Relaxed structures from a DFT study of interstitial S at the 1/2⟨110⟩ edge dislocation in Rh (Fm-3m)

They can include metastable forms and reference structures, such as a clean host or a free molecule. Learned potentials proposed many of the starting structures, and made any amorphous part.

The defect in the dipole's cell (Rh744S), relaxed in PBEsol with the first 498 atoms held:
745
Lattice="41.6992 0 0 0.0692 26.1953 2.3156 0 0 9.2623" pbc="T T T"
Rh 36.153 1.019 0.745
Rh 38.925 1.153 0.724
Rh 0.006 1.285 0.7
Rh 11.214 1.309 0.691
Rh 2.791 1.379 0.671
Rh 5.601 1.407 0.656
Rh 8.422 1.389 0.664
Rh 22.491 7.32 0.716
Rh 25.157 7.276 0.715
Rh 27.825 7.275 0.715
Rh 30.493 7.317 0.715
Rh 19.832 7.403 0.717
Rh 33.156 7.396 0.716
Rh 17.188 7.516 0.725
Rh 35.806 7.503 0.72
Rh 38.43 7.634 0.739
Rh 33.389 0.894 0.767
Rh 14.578 7.658 0.751
Rh 12.017 7.824 0.811
Rh 41.007 7.792 0.788
Rh 1.848 7.905 0.868
Rh 4.384 7.889 0.949
Rh 9.481 7.899 0.9
Rh 6.939 7.875 0.963
Rh 7.033 3.547 1.344
Rh 12.718 3.399 1.441
Rh 1.308 3.503 1.411
Rh 9.903 3.521 1.391
Rh 4.162 3.551 1.354
Rh 31.953 3.004 1.519
Rh 34.696 3.109 1.502
Rh 37.447 3.234 1.481
Rh 40.213 3.371 1.452
Rh 21.224 9.548 1.485
Rh 23.859 9.484 1.477
Rh 26.498 9.463 1.474
Rh 29.138 9.481 1.477
Rh 31.776 9.541 1.483
Rh 18.597 9.649 1.496
Rh 34.407 9.638 1.492
Rh 15.987 9.783 1.515
Rh 37.022 9.764 1.509
Rh 13.395 9.936 1.548
Rh 39.62 9.91 1.537
Rh 31.661 16.115 1.47
Rh 34.248 16.243 1.51
Rh 36.844 16.389 1.54
Rh 0.509 10.043 1.577
Rh 3.093 10.103 1.615
Rh 5.663 10.103 1.632
Rh 8.229 10.099 1.623
Rh 10.809 10.058 1.59
Rh 39.457 16.518 1.558
Rh 0.388 16.619 1.567
Rh 10.941 16.633 1.568
Rh 3.026 16.684 1.574
Rh 5.665 16.708 1.577
Rh 8.304 16.691 1.575
Rh 5.607 5.671 1.94
Rh 2.731 5.662 2.002
Rh 8.459 5.662 1.965
Rh 11.401 5.601 2.108
Rh 16.992 5.339 2.244
Rh 35.967 5.327 2.25
Rh 14.24 5.472 2.208
Rh 38.702 5.452 2.223
Rh 41.498 5.583 2.156
Rh 27.812 11.662 2.229
Rh 30.432 11.698 2.241
Rh 7.062 25.436 2.25
Rh 27.836 5.09 2.277
Rh 30.541 5.136 2.273
Rh 33.25 5.219 2.264
Rh 33.052 11.78 2.257
Rh 17.351 11.916 2.278
Rh 35.662 11.901 2.276
Rh 38.263 12.043 2.299
Rh 14.754 12.065 2.305
Rh 12.157 12.201 2.336
Rh 40.862 12.181 2.328
Rh 32.866 18.359 2.256
Rh 35.438 18.519 2.309
Rh 38.056 18.652 2.33
Rh 1.667 18.846 2.336
Rh 40.704 18.763 2.335
Rh 4.334 18.893 2.336
Rh 7.002 18.897 2.336
Rh 9.669 18.858 2.336
Rh 34.92 25 2.33
Rh 37.693 25.135 2.309
Rh 40.458 25.262 2.287
Rh 1.52 25.368 2.266
Rh 4.286 25.429 2.251
Rh 9.834 25.385 2.261
Rh 1.765 12.274 2.36
Rh 4.365 12.309 2.383
Rh 6.959 12.308 2.386
Rh 9.555 12.281 2.368
Rh 37.538 1.086 3.05
Rh 12.607 1.247 3.021
Rh 40.314 1.221 3.028
Rh 1.398 1.339 3
Rh 4.191 1.401 2.976
Rh 7.014 1.404 2.972
Rh 9.82 1.358 2.991
Rh 23.824 7.293 3.031
Rh 26.491 7.27 3.03
Rh 29.16 7.291 3.031
Rh 21.16 7.357 3.032
Rh 31.826 7.352 3.031
Rh 34.484 7.447 3.033
Rh 18.507 7.456 3.035
Rh 15.878 7.583 3.05
Rh 37.122 7.566 3.042
Rh 31.704 13.924 3.019
Rh 34.305 14.039 3.05
Rh 32.009 0.839 3.093
Rh 34.77 0.955 3.071
Rh 13.291 7.742 3.093
Rh 39.725 7.71 3.074
Rh 0.58 7.864 3.14
Rh 36.904 14.182 3.078
Rh 13.514 14.338 3.102
Rh 39.507 14.319 3.099
Rh 0.423 14.427 3.116
Rh 10.9 14.44 3.12
Rh 3.044 14.491 3.131
Rh 5.663 14.512 3.139
Rh 8.281 14.496 3.134
Rh 36.52 20.767 3.131
Rh 39.245 20.887 3.111
Rh 0.26 20.987 3.099
Rh 11.084 21.003 3.098
Rh 2.967 21.057 3.092
Rh 5.671 21.086 3.089
Rh 8.376 21.067 3.091
Rh 3.115 7.908 3.229
Rh 10.748 7.88 3.169
Rh 33.753 20.635 3.176
Rh 5.66 7.875 3.282
Rh 8.213 7.888 3.255
Rh 2.727 3.541 3.696
Rh 5.598 3.55 3.658
Rh 8.47 3.543 3.677
Rh 11.318 3.47 3.736
Rh 30.584 2.962 3.841
Rh 33.324 3.054 3.827
Rh 36.07 3.17 3.808
Rh 14.108 3.325 3.774
Rh 38.828 3.302 3.783
Rh 41.604 3.441 3.75
Rh 22.541 9.511 3.796
Rh 25.179 9.468 3.791
Rh 27.818 9.467 3.79
Rh 30.457 9.506 3.795
Rh 19.909 9.594 3.805
Rh 33.093 9.586 3.803
Rh 17.29 9.713 3.82
Rh 35.717 9.698 3.815
Rh 38.323 9.835 3.837
Rh 14.689 9.859 3.846
Rh 32.954 16.171 3.806
Rh 35.545 16.317 3.842
Rh 1.567 23.199 3.843
Rh 9.782 23.215 3.841
Rh 4.304 23.256 3.836
Rh 7.043 23.263 3.835
Rh 12.102 10.006 3.884
Rh 40.914 9.983 3.872
Rh 1.802 10.084 3.913
Rh 4.38 10.106 3.942
Rh 6.945 10.101 3.946
Rh 9.517 10.087 3.924
Rh 38.149 16.457 3.866
Rh 12.256 16.589 3.879
Rh 40.77 16.573 3.879
Rh 1.706 16.656 3.886
Rh 4.346 16.701 3.892
Rh 6.985 16.704 3.892
Rh 9.623 16.667 3.887
Rh 35.018 22.852 3.903
Rh 37.778 22.985 3.877
Rh 40.526 23.104 3.858
Rh 9.921 5.642 4.338
Rh 4.181 5.672 4.271
Rh 7.027 5.668 4.258
Rh 1.252 5.631 4.398
Rh 15.623 5.404 4.545
Rh 12.839 5.542 4.488
Rh 40.089 5.519 4.515
Rh 26.484 5.084 4.593
Rh 29.188 5.107 4.591
Rh 31.895 5.173 4.585
Rh 18.355 5.279 4.57
Rh 34.607 5.27 4.573
Rh 37.33 5.388 4.554
Rh 29.122 11.675 4.55
Rh 31.743 11.733 4.564
Rh 34.359 11.836 4.581
Rh 16.052 11.989 4.606
Rh 36.964 11.971 4.602
Rh 13.456 12.138 4.636
Rh 39.562 12.115 4.629
Rh 34.145 18.441 4.602
Rh 36.742 18.589 4.638
Rh 39.378 18.711 4.65
Rh 36.308 25.068 4.635
Rh 39.076 25.2 4.614
Rh 0.14 25.319 4.592
Rh 11.216 25.34 4.587
Rh 2.901 25.405 4.573
Rh 5.673 25.44 4.565
Rh 8.449 25.417 4.569
Rh 0.464 12.235 4.659
Rh 10.856 12.248 4.668
Rh 3.066 12.298 4.689
Rh 5.662 12.311 4.703
Rh 8.256 12.3 4.695
Rh 0.334 18.808 4.651
Rh 11.001 18.823 4.651
Rh 3 18.874 4.652
Rh 5.669 18.9 4.652
Rh 8.336 18.883 4.652
Rh 33.53 24.933 4.658
Rh 0.006 1.285 5.331
Rh 11.214 1.309 5.322
Rh 2.791 1.379 5.302
Rh 5.601 1.407 5.287
Rh 8.422 1.389 5.295
Rh 22.491 7.32 5.347
Rh 25.157 7.276 5.346
Rh 27.825 7.275 5.346
Rh 30.493 7.317 5.347
Rh 19.832 7.403 5.348
Rh 33.156 7.396 5.347
Rh 30.403 13.889 5.319
Rh 33.389 0.894 5.398
Rh 36.153 1.019 5.376
Rh 38.925 1.153 5.355
Rh 17.188 7.516 5.356
Rh 35.806 7.503 5.351
Rh 38.43 7.634 5.37
Rh 14.578 7.658 5.382
Rh 12.017 7.824 5.443
Rh 41.007 7.792 5.419
Rh 33.005 13.975 5.351
Rh 35.604 14.11 5.38
Rh 38.204 14.253 5.405
Rh 12.208 14.394 5.427
Rh 40.813 14.378 5.423
Rh 1.733 14.465 5.44
Rh 9.59 14.474 5.443
Rh 37.885 20.829 5.435
Rh 40.603 20.94 5.42
Rh 1.614 21.026 5.41
Rh 9.729 21.04 5.409
Rh 4.32 21.077 5.406
Rh 7.023 21.083 5.405
Rh 1.848 7.905 5.5
Rh 9.481 7.899 5.531
Rh 4.354 14.506 5.452
Rh 6.972 14.509 5.454
Rh 35.145 20.702 5.464
Rh 4.384 7.889 5.58
Rh 6.939 7.875 5.594
Rh 1.308 3.503 6.042
Rh 7.033 3.547 5.975
Rh 9.903 3.521 6.022
Rh 4.162 3.551 5.985
Rh 34.696 3.109 6.133
Rh 37.447 3.234 6.112
Rh 12.718 3.399 6.072
Rh 40.213 3.371 6.083
Rh 21.224 9.548 6.116
Rh 23.859 9.484 6.108
Rh 26.498 9.463 6.105
Rh 29.138 9.481 6.108
Rh 31.776 9.541 6.114
Rh 18.597 9.649 6.127
Rh 34.407 9.638 6.123
Rh 15.987 9.783 6.147
Rh 37.022 9.764 6.14
Rh 31.661 16.115 6.101
Rh 34.248 16.243 6.141
Rh 5.673 23.266 6.15
Rh 31.953 3.004 6.15
Rh 13.395 9.936 6.179
Rh 39.62 9.91 6.169
Rh 0.509 10.043 6.208
Rh 3.093 10.103 6.246
Rh 10.809 10.058 6.221
Rh 36.844 16.389 6.171
Rh 39.457 16.518 6.189
Rh 0.388 16.619 6.198
Rh 10.941 16.633 6.199
Rh 3.026 16.684 6.205
Rh 5.665 16.708 6.208
Rh 8.304 16.691 6.206
Rh 33.633 22.782 6.235
Rh 36.4 22.92 6.205
Rh 39.153 23.047 6.183
Rh 0.198 23.155 6.166
Rh 2.935 23.233 6.154
Rh 8.413 23.245 6.153
Rh 11.152 23.174 6.163
Rh 5.663 10.103 6.263
Rh 8.229 10.099 6.254
Rh 2.731 5.662 6.633
Rh 5.607 5.671 6.571
Rh 8.459 5.662 6.597
Rh 11.401 5.601 6.739
Rh 14.24 5.472 6.839
Rh 41.498 5.583 6.787
Rh 27.836 5.09 6.908
Rh 30.541 5.136 6.904
Rh 33.25 5.219 6.895
Rh 16.992 5.339 6.875
Rh 35.967 5.327 6.881
Rh 38.702 5.452 6.854
Rh 27.812 11.662 6.861
Rh 30.432 11.698 6.872
Rh 33.052 11.78 6.888
Rh 17.351 11.916 6.909
Rh 35.662 11.901 6.907
Rh 38.263 12.043 6.93
Rh 14.754 12.065 6.936
Rh 32.866 18.359 6.887
Rh 35.438 18.519 6.94
Rh 37.693 25.135 6.94
Rh 40.458 25.262 6.919
Rh 1.52 25.368 6.897
Rh 4.286 25.429 6.883
Rh 7.062 25.436 6.881
Rh 9.834 25.385 6.892
Rh 12.157 12.201 6.967
Rh 40.862 12.181 6.959
Rh 1.765 12.274 6.991
Rh 4.365 12.309 7.014
Rh 6.959 12.308 7.017
Rh 9.555 12.281 6.999
Rh 38.056 18.652 6.961
Rh 1.667 18.846 6.967
Rh 40.704 18.763 6.967
Rh 4.334 18.893 6.967
Rh 7.002 18.897 6.967
Rh 9.669 18.858 6.967
Rh 34.92 25 6.961
Rh 1.398 1.339 7.631
Rh 4.191 1.401 7.607
Rh 7.014 1.404 7.603
Rh 9.82 1.358 7.622
Rh 31.704 13.924 7.65
Rh 32.009 0.839 7.724
Rh 34.77 0.955 7.702
Rh 37.538 1.086 7.681
Rh 12.607 1.247 7.652
Rh 40.314 1.221 7.659
Rh 23.824 7.293 7.662
Rh 26.491 7.27 7.661
Rh 29.16 7.291 7.662
Rh 21.16 7.357 7.663
Rh 31.826 7.352 7.662
Rh 34.484 7.447 7.663
Rh 18.507 7.456 7.666
Rh 15.878 7.583 7.681
Rh 37.122 7.566 7.673
Rh 13.291 7.742 7.723
Rh 39.725 7.71 7.705
Rh 34.305 14.039 7.682
Rh 36.904 14.182 7.709
Rh 13.514 14.338 7.733
Rh 39.507 14.319 7.73
Rh 0.423 14.427 7.747
Rh 39.245 20.887 7.742
Rh 0.26 20.987 7.73
Rh 11.084 21.003 7.729
Rh 2.967 21.057 7.723
Rh 5.671 21.086 7.721
Rh 8.376 21.067 7.722
Rh 0.58 7.864 7.771
Rh 10.748 7.88 7.8
Rh 10.9 14.44 7.751
Rh 3.044 14.491 7.762
Rh 5.663 14.512 7.77
Rh 8.281 14.496 7.765
Rh 33.753 20.635 7.808
Rh 36.52 20.767 7.763
Rh 3.115 7.909 7.86
Rh 5.66 7.875 7.913
Rh 8.213 7.888 7.885
Rh 2.727 3.541 8.327
Rh 5.598 3.55 8.288
Rh 8.47 3.543 8.308
Rh 36.07 3.17 8.439
Rh 14.108 3.325 8.405
Rh 38.828 3.302 8.414
Rh 41.604 3.441 8.381
Rh 11.318 3.469 8.366
Rh 22.541 9.511 8.427
Rh 25.179 9.468 8.421
Rh 27.818 9.467 8.421
Rh 30.457 9.506 8.426
Rh 19.909 9.594 8.436
Rh 33.093 9.586 8.434
Rh 35.717 9.698 8.446
Rh 32.954 16.171 8.437
Rh 30.584 2.962 8.472
Rh 33.324 3.054 8.457
Rh 17.29 9.713 8.451
Rh 38.323 9.835 8.468
Rh 14.689 9.859 8.477
Rh 12.102 10.006 8.515
Rh 40.914 9.983 8.503
Rh 1.802 10.084 8.544
Rh 35.545 16.317 8.473
Rh 38.149 16.457 8.497
Rh 12.256 16.589 8.51
Rh 40.77 16.573 8.51
Rh 1.706 16.656 8.517
Rh 4.346 16.701 8.523
Rh 6.985 16.704 8.523
Rh 9.623 16.667 8.518
Rh 35.018 22.852 8.534
Rh 37.778 22.985 8.508
Rh 40.526 23.104 8.489
Rh 1.567 23.199 8.474
Rh 9.782 23.215 8.472
Rh 4.304 23.256 8.467
Rh 7.043 23.263 8.466
Rh 4.38 10.106 8.573
Rh 6.945 10.101 8.577
Rh 9.517 10.087 8.555
Rh 4.181 5.672 8.902
Rh 7.027 5.668 8.889
Rh 1.251 5.631 9.029
Rh 9.921 5.642 8.969
Rh 12.839 5.542 9.119
Rh 40.089 5.519 9.145
Rh 26.484 5.084 9.224
Rh 29.188 5.107 9.222
Rh 31.895 5.173 9.216
Rh 18.355 5.279 9.201
Rh 34.607 5.27 9.204
Rh 15.623 5.404 9.176
Rh 37.33 5.388 9.185
Rh 29.122 11.675 9.181
Rh 31.743 11.733 9.195
Rh 34.359 11.836 9.212
Rh 16.052 11.989 9.237
Rh 36.964 11.971 9.233
Rh 34.145 18.441 9.233
Rh 39.076 25.2 9.245
Rh 0.14 25.319 9.223
Rh 11.216 25.34 9.218
Rh 2.901 25.405 9.204
Rh 5.673 25.44 9.196
Rh 8.449 25.417 9.2
Rh 13.456 12.138 9.266
Rh 39.562 12.115 9.259
Rh 0.464 12.235 9.29
Rh 10.856 12.248 9.299
Rh 3.066 12.298 9.32
Rh 5.662 12.311 9.334
Rh 8.256 12.3 9.326
Rh 36.742 18.589 9.269
Rh 39.378 18.711 9.28
Rh 0.334 18.808 9.282
Rh 11.001 18.823 9.282
Rh 3 18.874 9.282
Rh 5.669 18.9 9.283
Rh 8.336 18.883 9.282
Rh 33.53 24.933 9.288
Rh 36.308 25.068 9.266
Rh 30.403 13.889 9.95
Rh 33.005 13.975 9.982
Rh 35.604 14.11 10.011
Rh 38.204 14.253 10.035
Rh 1.614 21.026 10.041
Rh 9.729 21.04 10.04
Rh 4.32 21.078 10.036
Rh 7.023 21.083 10.036
Rh 12.208 14.394 10.057
Rh 40.813 14.378 10.054
Rh 1.733 14.465 10.071
Rh 4.354 14.506 10.083
Rh 6.972 14.509 10.085
Rh 9.59 14.474 10.074
Rh 35.145 20.702 10.095
Rh 37.885 20.829 10.066
Rh 40.603 20.94 10.051
Rh 36.4 22.92 10.836
Rh 39.153 23.047 10.813
Rh 0.198 23.155 10.796
Rh 2.935 23.233 10.785
Rh 8.413 23.245 10.784
Rh 11.152 23.174 10.794
Rh 5.673 23.266 10.781
Rh 33.633 22.782 10.866
Rh 19.549 0.895 0.747
Rh 16.774 1.041 0.732
Rh 13.995 1.183 0.716
Rh 25.092 0.724 0.788
Rh 22.322 0.772 0.772
Rh 27.882 0.751 0.801
Rh 30.641 0.803 0.789
Rh 23.95 16.042 1.434
Rh 26.512 16.049 1.428
Rh 29.081 16.053 1.441
Rh 23.741 2.92 1.522
Rh 26.479 2.902 1.528
Rh 29.221 2.939 1.53
Rh 21.005 2.996 1.508
Rh 18.256 3.118 1.491
Rh 15.493 3.256 1.471
Rh 21.359 16.108 1.47
Rh 18.771 16.253 1.507
Rh 16.176 16.401 1.537
Rh 13.566 16.532 1.555
Rh 25.249 18.276 2.113
Rh 27.798 18.252 2.129
Rh 22.574 11.7 2.243
Rh 25.194 11.657 2.232
Rh 22.728 18.201 2.175
Rh 30.33 18.253 2.191
Rh 22.427 5.133 2.268
Rh 25.131 5.088 2.274
Rh 19.717 5.221 2.259
Rh 19.957 11.788 2.26
Rh 20.165 18.377 2.251
Rh 17.577 18.527 2.297
Rh 14.961 18.665 2.319
Rh 12.322 18.776 2.33
Rh 23.725 24.751 2.346
Rh 20.94 24.859 2.325
Rh 18.12 25.021 2.312
Rh 15.35 25.164 2.297
Rh 12.592 25.289 2.28
Rh 26.603 24.779 2.404
Rh 29.39 24.803 2.388
Rh 32.155 24.88 2.357
Rh 21.804 20.386 2.926
Rh 15.385 1.114 3.041
Rh 21.311 13.926 3.022
Rh 23.913 13.862 2.993
Rh 26.506 13.85 2.985
Rh 29.103 13.862 2.994
Rh 23.712 0.744 3.102
Rh 26.492 0.737 3.112
Rh 20.935 0.83 3.075
Rh 29.263 0.773 3.113
Rh 18.16 0.971 3.056
Rh 18.71 14.054 3.052
Rh 16.114 14.196 3.077
Rh 19.094 20.632 3.077
Rh 16.437 20.782 3.098
Rh 13.759 20.905 3.095
Rh 30.918 20.531 3.288
Rh 25.309 20.469 3.442
Rh 28.074 20.488 3.41
Rh 27.794 16.048 3.747
Rh 25.227 16.053 3.747
Rh 25.112 2.908 3.843
Rh 27.851 2.918 3.845
Rh 22.373 2.953 3.831
Rh 19.631 3.055 3.816
Rh 16.875 3.188 3.798
Rh 22.657 16.069 3.772
Rh 30.371 16.073 3.77
Rh 20.063 16.171 3.805
Rh 17.474 16.331 3.84
Rh 14.874 16.469 3.862
Rh 20.704 22.746 3.876
Rh 23.896 22.658 3.929
Rh 32.257 22.72 3.938
Rh 17.969 22.873 3.877
Rh 15.237 23.013 3.861
Rh 12.51 23.129 3.851
Rh 26.665 22.626 4.036
Rh 29.471 22.643 3.993
Rh 26.525 18.267 4.432
Rh 26.502 11.654 4.546
Rh 29.065 18.242 4.472
Rh 21.436 18.26 4.538
Rh 23.976 18.28 4.45
Rh 31.594 18.294 4.541
Rh 23.779 5.105 4.588
Rh 21.073 5.173 4.58
Rh 21.265 11.737 4.568
Rh 23.884 11.675 4.553
Rh 18.653 11.849 4.584
Rh 18.874 18.458 4.593
Rh 16.269 18.598 4.629
Rh 13.643 18.723 4.641
Rh 19.511 24.947 4.641
Rh 16.73 25.097 4.62
Rh 13.971 25.229 4.605
Rh 22.344 24.811 4.67
Rh 25.198 24.778 4.721
Rh 28.007 24.788 4.713
Rh 30.774 24.834 4.69
S 22.319 21.371 4.774
Rh 13.995 1.183 5.348
Rh 22.61 13.892 5.324
Rh 25.207 13.857 5.303
Rh 27.803 13.85 5.302
Rh 25.104 0.741 5.433
Rh 22.322 0.776 5.4
Rh 27.886 0.757 5.434
Rh 30.642 0.804 5.421
Rh 19.552 0.898 5.383
Rh 16.772 1.044 5.366
Rh 20.01 13.982 5.353
Rh 17.413 14.127 5.381
Rh 14.815 14.268 5.405
Rh 17.764 20.718 5.406
Rh 15.097 20.846 5.411
Rh 12.419 20.958 5.413
Rh 20.427 20.495 5.49
Rh 32.362 20.574 5.532
Rh 29.49 20.501 5.676
Rh 23.98 20.438 5.849
Rh 26.684 20.487 5.759
Rh 21.003 2.999 6.139
Rh 18.254 3.121 6.124
Rh 15.493 3.257 6.103
Rh 26.508 16.046 6.06
Rh 21.36 16.118 6.11
Rh 23.938 16.071 6.073
Rh 29.08 16.053 6.071
Rh 18.77 16.25 6.14
Rh 23.741 2.924 6.153
Rh 26.484 2.91 6.162
Rh 29.222 2.94 6.161
Rh 16.175 16.401 6.168
Rh 13.566 16.532 6.187
Rh 19.327 22.805 6.219
Rh 16.603 22.948 6.186
Rh 13.877 23.074 6.173
Rh 28.071 22.632 6.333
Rh 30.869 22.67 6.28
Rh 25.295 22.644 6.376
Rh 22.322 22.718 6.481
Rh 22.694 18.302 6.806
Rh 25.256 18.26 6.764
Rh 27.799 18.254 6.759
Rh 30.329 18.253 6.823
Rh 22.427 5.133 6.901
Rh 25.131 5.088 6.907
Rh 19.717 5.222 6.89
Rh 22.574 11.701 6.875
Rh 25.193 11.66 6.862
Rh 19.958 11.788 6.891
Rh 20.156 18.347 6.899
Rh 17.575 18.531 6.929
Rh 18.117 25.028 6.948
Rh 15.351 25.166 6.93
Rh 12.591 25.289 6.911
Rh 14.96 18.664 6.952
Rh 12.323 18.777 6.962
Rh 23.814 24.787 7.016
Rh 26.615 24.791 7.038
Rh 29.392 24.805 7.021
Rh 20.901 24.868 6.956
Rh 32.157 24.88 6.989
Rh 26.506 13.85 7.616
Rh 23.91 13.87 7.624
Rh 29.103 13.862 7.625
Rh 23.703 0.738 7.728
Rh 20.94 0.827 7.705
Rh 29.263 0.773 7.744
Rh 18.163 0.967 7.687
Rh 15.386 1.112 7.672
Rh 21.309 13.93 7.655
Rh 18.71 14.05 7.684
Rh 16.114 14.197 7.708
Rh 19.135 20.634 7.722
Rh 16.449 20.783 7.729
Rh 13.771 20.906 7.73
Rh 26.498 0.742 7.751
Rh 30.925 20.531 7.918
Rh 28.06 20.486 8.045
Rh 22.351 20.528 8.13
Rh 25.273 20.482 8.127
Rh 19.632 3.054 8.446
Rh 16.876 3.186 8.429
Rh 27.794 16.048 8.377
Rh 22.654 16.086 8.4
Rh 25.224 16.055 8.38
Rh 30.37 16.073 8.401
Rh 20.066 16.173 8.441
Rh 25.108 2.904 8.472
Rh 27.852 2.918 8.478
Rh 22.373 2.951 8.463
Rh 17.474 16.329 8.471
Rh 14.874 16.47 8.495
Rh 20.725 22.684 8.527
Rh 17.983 22.878 8.515
Rh 15.244 23.013 8.494
Rh 12.511 23.127 8.482
Rh 29.466 22.638 8.624
Rh 32.258 22.721 8.57
Rh 23.853 22.622 8.688
Rh 26.655 22.632 8.667
Rh 29.064 18.242 9.102
Rh 23.968 18.296 9.087
Rh 26.526 18.261 9.065
Rh 23.779 5.104 9.219
Rh 21.072 5.172 9.211
Rh 21.265 11.738 9.198
Rh 23.884 11.674 9.182
Rh 26.504 11.651 9.175
Rh 18.652 11.845 9.214
Rh 21.43 18.293 9.17
Rh 31.594 18.293 9.172
Rh 18.873 18.452 9.225
Rh 13.97 25.229 9.235
Rh 16.271 18.6 9.257
Rh 13.644 18.724 9.273
Rh 22.331 24.786 9.272
Rh 28.004 24.788 9.347
Rh 30.773 24.833 9.32
Rh 19.521 24.944 9.269
Rh 16.732 25.096 9.253
Rh 25.202 24.784 9.351
Rh 25.213 13.844 9.931
Rh 27.805 13.85 9.933
Rh 22.612 13.89 9.951
Rh 20.008 13.98 9.986
Rh 17.411 14.121 10.011
Rh 14.814 14.268 10.036
Rh 20.447 20.56 9.992
Rh 17.789 20.717 10.041
Rh 15.109 20.846 10.044
Rh 12.418 20.958 10.042
Rh 32.356 20.574 10.166
Rh 29.481 20.5 10.304
Rh 23.817 20.517 10.435
Rh 26.665 20.479 10.39
Rh 22.188 22.619 10.799
Rh 19.369 22.801 10.831
Rh 16.606 22.948 10.815
Rh 13.875 23.072 10.802
Rh 30.865 22.669 10.91
Rh 25.272 22.622 10.966
Rh 28.063 22.629 10.963
